Relaxed structures from a DFT study of Pd on Ti's site at the coherent twin boundary through the cations on (111) in TiN (Fm-3m)

They can include metastable forms and reference structures, such as a clean host or a free molecule. Learned potentials proposed many of the starting structures, and made any amorphous part.

A guest at one site (N126PdTi125), relaxed in r2SCAN:
252
Lattice="8.9782 0 0 -4.4891 7.7754 0 0 0 34.3876" pbc="T T T"
Pd 1.28 0.74 0.842
Ti 5.992 3.459 1.142
Ti 1.501 6.05 1.118
Ti 4.451 0.869 1.164
Ti 7.514 0.866 1.16
Ti 0.026 3.434 1.169
Ti 2.979 3.419 1.164
Ti -1.502 6.08 1.169
Ti 4.508 6.073 1.16
N 5.992 1.725 2.365
N 3.068 1.77 2.438
N -1.488 4.324 2.365
N 1.503 4.324 2.37
N 4.491 4.326 2.365
N 0.008 6.914 2.37
N 3.006 6.918 2.362
N -0.065 1.796 2.48
N -2.966 6.82 2.479
Ti 0.035 0.02 3.564
Ti 2.983 0.026 3.563
Ti 1.514 2.569 3.563
Ti 4.533 2.616 3.632
Ti 7.442 2.624 3.632
Ti 5.995 5.131 3.632
Ti 0.007 5.187 3.584
Ti 2.992 5.198 3.575
Ti 1.509 7.766 3.575
N 1.505 0.868 4.83
N 4.493 0.862 4.829
N 7.49 0.86 4.829
N 0.009 3.462 4.834
N 2.994 3.459 4.829
N -1.486 6.05 4.834
N 1.504 6.051 4.826
N 4.491 6.055 4.829
N 5.994 3.46 4.872
Ti 0.011 1.73 6.049
Ti 5.989 1.745 6.044
Ti 1.505 4.33 6.046
Ti 4.506 4.312 6.044
Ti -2.985 6.919 6.049
Ti 0.014 6.912 6.046
Ti 2.991 1.726 6.059
Ti -1.504 4.314 6.063
Ti 2.995 6.912 6.055
N 0.005 0.002 7.235
N 2.999 0.002 7.236
N 5.991 0.001 7.238
N -1.487 2.59 7.244
N 1.502 2.595 7.236
N 4.489 2.591 7.243
N -2.989 5.191 7.244
N 0.007 5.187 7.237
N 2.998 5.187 7.238
Ti 1.499 0.865 8.531
Ti 4.495 0.863 8.53
Ti 7.486 0.865 8.53
Ti 0.007 3.457 8.53
Ti 2.996 3.46 8.53
Ti 5.989 3.457 8.543
Ti 1.499 6.048 8.536
Ti 4.493 6.049 8.53
Ti -1.491 6.052 8.53
N 0.003 0.001 9.824
N 2.997 0.001 9.824
N 5.989 0.001 9.825
N -1.491 2.592 9.826
N 1.5 2.593 9.824
N 4.491 2.592 9.826
N -2.989 5.187 9.826
N 0.003 5.185 9.824
N 2.996 5.185 9.825
Ti 0.002 1.729 11.011
Ti 2.996 1.729 11.007
Ti 5.988 1.728 11.013
Ti -1.493 4.321 11.009
Ti 1.499 4.32 11.014
Ti 4.491 4.321 11.013
Ti -2.99 6.911 11.011
Ti 0.002 6.912 11.014
Ti 2.995 6.912 11.009
N 1.499 0.865 12.229
N 4.491 0.865 12.23
N 7.484 0.864 12.23
N 0.002 3.456 12.23
N 2.995 3.456 12.23
N 5.988 3.456 12.229
N -1.494 6.048 12.23
N 1.499 6.048 12.229
N 4.491 6.048 12.23
Ti 0.002 0 13.467
Ti 2.994 0.001 13.467
Ti -1.494 2.593 13.467
Ti 1.499 2.591 13.467
Ti 4.49 2.592 13.467
Ti -2.99 5.183 13.467
Ti 0.002 5.184 13.467
Ti 2.994 5.185 13.467
Ti 1.499 7.774 13.467
N 0.001 1.728 14.679
N 2.994 1.728 14.68
N 5.987 1.728 14.679
N -1.495 4.32 14.68
N 1.498 4.319 14.68
N 4.491 4.32 14.679
N -2.991 6.912 14.679
N 0.001 6.911 14.68
N 2.994 6.911 14.68
Ti 1.497 0.864 15.893
Ti 4.49 0.864 15.893
Ti 7.482 0.864 15.893
Ti 0.001 3.456 15.893
Ti 2.994 3.456 15.893
Ti 5.986 3.455 15.894
Ti -1.495 6.047 15.893
Ti 1.497 6.047 15.894
Ti 4.49 6.047 15.893
N 0.001 0 17.118
N 2.993 -0.001 17.118
N 5.986 0 17.117
N -1.496 2.591 17.118
N 1.497 2.591 17.118
N 4.49 2.591 17.118
N -2.992 5.183 17.118
N 0 5.183 17.117
N 2.993 5.183 17.117
Ti 0 1.727 18.341
Ti 2.993 1.727 18.341
Ti 5.985 1.727 18.341
Ti -1.496 4.319 18.341
Ti 1.496 4.319 18.341
Ti 4.489 4.319 18.341
Ti -2.993 6.911 18.341
Ti 0 6.911 18.341
Ti 2.993 6.911 18.341
N 1.496 0.863 19.555
N 4.489 0.863 19.556
N 7.482 0.863 19.556
N 0 3.455 19.556
N 2.992 3.455 19.556
N 5.985 3.455 19.555
N -1.497 6.047 19.556
N 1.496 6.046 19.555
N 4.489 6.047 19.556
Ti 1.495 2.589 20.768
Ti 4.489 2.591 20.769
Ti 7.48 2.591 20.769
Ti -0.001 5.182 20.768
Ti 2.992 5.182 20.768
Ti 5.985 5.181 20.769
Ti -4.489 7.775 20.768
Ti -1.498 7.774 20.768
Ti 1.495 7.774 20.768
N -0.001 1.726 22.005
N 2.991 1.726 22.005
N 5.984 1.726 22.005
N -1.498 4.318 22.005
N 1.495 4.319 22.006
N 4.488 4.318 22.005
N -2.994 6.91 22.005
N -0.001 6.91 22.006
N 2.991 6.909 22.005
Ti 1.495 0.862 23.226
Ti 4.488 0.863 23.223
Ti 7.48 0.862 23.222
Ti -0.002 3.454 23.222
Ti 2.992 3.454 23.222
Ti 5.984 3.454 23.225
Ti -1.499 6.045 23.222
Ti 1.494 6.046 23.226
Ti 4.488 6.045 23.222
N 1.494 2.59 24.412
N 4.487 2.59 24.41
N 7.479 2.59 24.41
N -0.001 5.182 24.41
N 2.99 5.182 24.41
N 5.983 5.181 24.41
N -1.498 7.773 24.412
N 1.494 7.772 24.41
N 4.487 7.773 24.412
Ti -0.003 1.725 25.704
Ti 2.99 1.725 25.703
Ti 5.982 1.723 25.706
Ti -1.498 4.318 25.706
Ti 1.493 4.314 25.704
Ti 4.484 4.318 25.706
Ti -2.996 6.909 25.704
Ti -0.006 6.91 25.704
Ti 2.991 6.91 25.703
N 1.493 2.589 26.999
N 4.485 2.588 26.995
N 7.478 2.589 26.995
N -0.004 5.18 26.997
N 2.99 5.18 26.996
N 5.982 5.181 26.995
N -1.5 7.772 26.999
N 1.492 7.774 26.996
N 4.485 7.772 26.998
Ti 1.491 0.86 28.182
Ti 4.483 0.866 28.19
Ti 7.479 0.865 28.186
Ti 2.992 3.448 28.191
Ti -0.007 3.451 28.188
Ti 5.98 3.451 28.18
Ti -1.503 6.042 28.189
Ti 1.496 6.046 28.161
Ti 4.49 6.044 28.185
N -0.003 1.725 29.406
N 2.988 1.724 29.407
N 5.981 1.727 29.4
N -1.503 4.315 29.399
N 1.489 4.313 29.394
N 4.486 4.315 29.4
N -2.996 6.909 29.406
N -0.009 6.908 29.394
N 2.989 6.909 29.393
Ti 2.976 0.008 30.648
Ti 1.496 2.573 30.648
Ti 4.492 2.593 30.646
Ti 7.468 2.594 30.636
Ti 0.003 5.184 30.635
Ti 2.981 5.176 30.626
Ti 5.981 5.17 30.636
Ti -4.489 7.774 30.643
Ti 1.485 7.768 30.626
N 7.477 0.871 31.849
N 1.488 6.042 31.818
N 4.493 6.039 31.849
N 1.491 0.86 31.879
N 4.481 0.867 31.857
N -0.01 3.444 31.856
N 2.992 3.446 31.856
N 5.983 3.453 31.866
N -1.511 6.044 31.856
Ti 1.489 4.349 33.027
Ti 0.023 6.889 33.026
Ti 2.939 6.88 32.999
Ti -0.002 1.734 33.084
Ti 2.991 1.726 33.108
Ti 5.981 1.718 33.083
Ti -1.5 4.317 33.091
Ti 4.479 4.319 33.083
Ti -2.988 6.906 33.085
N 1.521 2.744 34.246
N -1.352 7.719 34.246
N 4.302 7.666 34.176
N 5.982 0.002 34.306
N -1.486 2.585 34.316
N 4.49 2.591 34.315
N -2.992 5.194 34.316
N -0.003 5.181 34.307
N 2.993 5.178 34.306
